Relaxed structures from a DFT study of gaseous GeH2(py); name: dihydrido(pyridine)germanium

They can include metastable forms and fragments. An ion may have rearranged or come apart. Learned potentials proposed many of the starting structures.

The neutral form of GeH2(py) (5 C, 1 Ge, 7 H and 1 N atoms, singlet), relaxed in ωB97X-D3(BJ):
14
pbc="F F F"
Ge -2.672 -1.139 0.326
H -3.206 0.135 -0.469
H -2.389 -1.95 -1.017
C -0.212 0.11 -0.994
C 1.068 0.643 -1.093
C 1.854 0.719 0.058
C 1.329 0.261 1.265
C 0.038 -0.259 1.276
N -0.707 -0.327 0.17
H -0.879 0.021 -1.854
H 1.438 0.991 -2.059
H 2.865 1.132 0.013
H 1.907 0.302 2.191
H -0.433 -0.638 2.187

The cation of GeH2(py) (5 C, 1 Ge, 7 H and 1 N atoms, charge +1, doublet), relaxed in ωB97X-D3(BJ):
14
pbc="F F F"
Ge 1.118 -2.441 -0.498
H 1.482 -2.314 -1.984
H -0.035 -3.388 -0.135
C 0.778 0.401 -0.79
C 0.29 1.666 -0.506
C -0.668 1.809 0.501
C -1.106 0.679 1.196
C -0.577 -0.557 0.864
N 0.343 -0.684 -0.114
H 1.525 0.229 -1.568
H 0.657 2.525 -1.072
H -1.07 2.797 0.744
H -1.852 0.751 1.99
H -0.884 -1.474 1.372

The anion of GeH2(py) (5 C, 1 Ge, 7 H and 1 N atoms, charge -1, doublet), relaxed in ωB97X-D3(BJ):
14
pbc="F F F"
Ge -2.591 -1.087 0.316
H -3.264 0.102 -0.534
H -2.427 -2.024 -0.981
C -0.21 0.13 -1.012
C 1.058 0.646 -1.096
C 1.894 0.733 0.058
C 1.32 0.252 1.278
C 0.046 -0.254 1.299
N -0.757 -0.335 0.177
H -0.865 0.054 -1.882
H 1.415 0.991 -2.072
H 2.906 1.141 0.013
H 1.887 0.278 2.215
H -0.412 -0.627 2.22

The neutral form of GeH(py) (5 C, 1 Ge, 6 H and 1 N atoms, doublet), relaxed in ωB97X-D3(BJ):
13
pbc="F F F"
Ge 1.669 1.21 -2.301
H 2.875 0.278 -1.822
C 0.984 -0.509 0.093
C 0.184 -1.015 1.109
C -1.127 -0.552 1.24
C -1.585 0.411 0.337
C -0.728 0.869 -0.651
N 0.537 0.419 -0.775
H 2.015 -0.833 -0.057
H 0.591 -1.767 1.788
H -1.778 -0.933 2.03
H -2.602 0.806 0.394
H -1.034 1.618 -1.386

The cation of GeH(py) (5 C, 1 Ge, 6 H and 1 N atoms, charge +1, singlet), relaxed in ωB97X-D3(BJ):
13
pbc="F F F"
Ge 1.634 1.195 -2.256
H 2.855 0.294 -1.813
C 0.998 -0.514 0.095
C 0.196 -1.018 1.105
C -1.115 -0.549 1.224
C -1.586 0.413 0.326
C -0.732 0.875 -0.66
N 0.537 0.417 -0.77
H 2.03 -0.841 -0.048
H 0.596 -1.77 1.788
H -1.768 -0.932 2.013
H -2.604 0.803 0.388
H -1.042 1.627 -1.391

The anion of GeH(py) (5 C, 1 Ge, 6 H and 1 N atoms, charge -1, singlet), relaxed in ωB97X-D3(BJ):
13
pbc="F F F"
Ge 1.644 1.196 -2.259
H 2.913 0.292 -1.848
C 0.991 -0.52 0.099
C 0.192 -1.017 1.097
C -1.149 -0.568 1.263
C -1.583 0.417 0.329
C -0.744 0.88 -0.651
N 0.565 0.44 -0.811
H 2.021 -0.855 -0.04
H 0.616 -1.773 1.768
H -1.801 -0.952 2.052
H -2.599 0.825 0.375
H -1.065 1.635 -1.373
